Relaxed point defects in HgZn3Se4 (P-43m)

Each is one defect in a periodic cell, named by the atoms that it adds and removes. Nearby atoms may have rearranged, and its site needn't be the most stable one. Unless it was free, the lattice is the bulk crystal's, which may come from another functional.

One interstitial Hg atom (Hg7Se24Zn18), loosely relaxed in r2SCAN:
49
Lattice="-5.7917 -5.7917 5.7917 -5.7917 5.7917 5.7917 -5.7917 0 -11.5834" pbc="T T T"
Se -7.368 1.509 -7.331
Zn -8.738 -2.845 -5.82
Hg -11.579 -0.024 -5.771
Hg -5.753 0.072 -5.846
Zn -8.718 2.844 -5.796
Se -10.253 -4.26 -4.27
Se -7.318 -1.334 -4.269
Se -10.111 1.542 -4.269
Zn -11.619 2.932 -2.956
Zn -11.715 -2.896 -2.923
Zn -2.879 -0.006 -2.894
Zn -8.678 0.127 -2.897
Zn -5.793 2.84 -2.876
Zn -5.787 -2.838 -2.827
Se -9.933 -1.655 -1.651
Se -13.092 1.51 -1.678
Se -15.839 -1.532 -1.532
Se -4.248 -1.512 -1.504
Se -7.303 1.539 -1.462
Se -10.079 4.224 -1.496
Se -7.347 -4.245 -1.318
Hg -11.366 -0.214 -0.208
Hg -5.787 -0.012 0.009
Zn -8.627 2.921 0.043
Zn -8.672 -2.869 0.151
Hg -12.968 1.35 1.39
Se -13.098 -1.694 1.51
Se -1.558 -1.495 1.496
Se -9.911 1.516 1.53
Se -4.284 1.534 1.519
Se -10.055 -4.285 1.562
Se -7.28 -1.486 1.582
Se -7.283 4.286 1.559
Zn -5.797 -2.912 2.902
Zn -8.63 0.025 2.947
Zn -2.92 0.004 2.863
Zn -5.79 2.89 2.914
Zn -14.563 -0.025 2.98
Se -10.05 -1.533 4.243
Se -4.284 -1.512 4.248
Se -7.335 -4.256 4.258
Se -7.287 1.541 4.319
Hg -5.827 5.753 5.719
Zn -8.71 -2.904 5.779
Hg -11.536 -0.05 5.796
Zn -8.693 2.887 5.807
Se -7.373 -1.506 7.284
Se -10.086 1.543 7.305
Zn -8.731 0.009 8.642

One interstitial Hg atom (Hg7Se24Zn18, charge -2), relaxed in r2SCAN:
49
Lattice="-5.7917 -5.7917 5.7917 -5.7917 5.7917 5.7917 -5.7917 0 -11.5834" pbc="T T T"
Se -7.41 1.44 -7.324
Zn -8.662 -2.962 -5.777
Hg -5.817 0.025 -5.768
Zn -8.695 2.854 -5.794
Hg -11.533 -0.032 -5.656
Se -10.138 -4.295 -4.289
Se -7.395 -1.416 -4.228
Se -10.05 1.544 -4.228
Zn -11.663 -3.004 -2.871
Zn -2.898 -0.087 -2.855
Zn -5.802 2.819 -2.885
Zn -11.628 2.911 -2.904
Zn -5.906 -2.887 -2.843
Zn -8.777 -0.04 -2.749
Se -13.407 1.625 -1.851
Se -7.425 -4.274 -1.459
Se -10.154 -1.744 -1.491
Se -7.273 1.512 -1.467
Se -10.086 4.346 -1.546
Se -4.333 -1.473 -1.421
Hg -10.565 1.003 -0.876
Zn -8.782 2.838 -0.007
Zn -8.766 -2.938 0.076
Hg -5.802 0.031 0.102
Hg -12.525 1.072 1.089
Se -13.079 -1.705 1.502
Se -1.556 -1.477 1.475
Se -7.289 4.293 1.505
Se -10.055 -4.342 1.597
Se -7.355 -1.537 1.56
Se -4.296 1.553 1.596
Se -9.639 1.891 2.089
Zn -14.456 -0.061 2.802
Zn -5.813 -2.906 2.895
Zn -2.98 -0.072 2.892
Zn -5.883 2.889 2.942
Zn -8.653 -0.057 3.016
Se -7.354 -4.274 4.252
Se -10.076 -1.582 4.292
Se -4.331 -1.546 4.307
Se -4.301 4.232 4.26
Se -7.241 1.473 4.424
Hg -11.631 -0.007 5.719
Zn -8.714 -2.937 5.808
Zn -8.707 2.899 5.789
Se -10.165 1.536 7.225
Se -7.359 -1.581 7.325
Zn -8.832 -0.054 8.569
Hg -11.6 0.002 11.529

One interstitial Hg atom (Hg7Se24Zn18, charge -1, atomic moments summing to 0.7 μB), relaxed in r2SCAN:
49
Lattice="-5.7917 -5.7917 5.7917 -5.7917 5.7917 5.7917 -5.7917 0 -11.5834" pbc="T T T"
Se -7.395 1.456 -7.335
Hg -5.811 0.056 -5.777
Zn -8.705 2.821 -5.795
Zn -8.731 -2.887 -5.741
Hg -11.61 -0.016 -5.72
Se -10.088 1.51 -4.265
Se -10.141 -4.284 -4.244
Se -7.353 -1.437 -4.236
Zn -11.661 -2.957 -2.863
Zn -2.907 -0.067 -2.853
Zn -5.803 2.816 -2.876
Zn -11.602 2.939 -2.939
Zn -5.875 -2.881 -2.826
Zn -8.77 -0.051 -2.81
Se -13.347 1.666 -1.759
Se -10.129 -1.702 -1.479
Se -7.294 1.487 -1.475
Se -10.083 4.323 -1.513
Se -7.388 -4.272 -1.436
Se -4.309 -1.509 -1.447
Hg -10.604 0.984 -0.934
Zn -8.672 2.911 -0.005
Zn -8.75 -2.928 0.079
Hg -5.811 0.004 0.08
Hg -12.632 1 1.091
Se -13.109 -1.741 1.523
Se -1.55 -1.474 1.48
Se -7.281 4.297 1.537
Se -10.053 -4.329 1.595
Se -7.338 -1.547 1.564
Se -4.301 1.538 1.574
Se -9.811 1.692 1.826
Zn -5.813 -2.909 2.914
Zn -14.457 -0.065 2.859
Zn -2.963 -0.054 2.887
Zn -5.84 2.894 2.939
Zn -8.649 -0.072 3.003
Se -7.353 -4.275 4.264
Se -10.083 -1.576 4.297
Se -4.339 -1.517 4.296
Se -4.292 4.232 4.291
Se -7.31 1.513 4.35
Hg -5.795 -5.769 5.756
Zn -8.713 -2.931 5.812
Hg -11.586 0.013 5.761
Zn -8.709 2.902 5.819
Se -7.364 -1.562 7.333
Se -10.109 1.524 7.301
Zn -8.778 -0.061 8.654
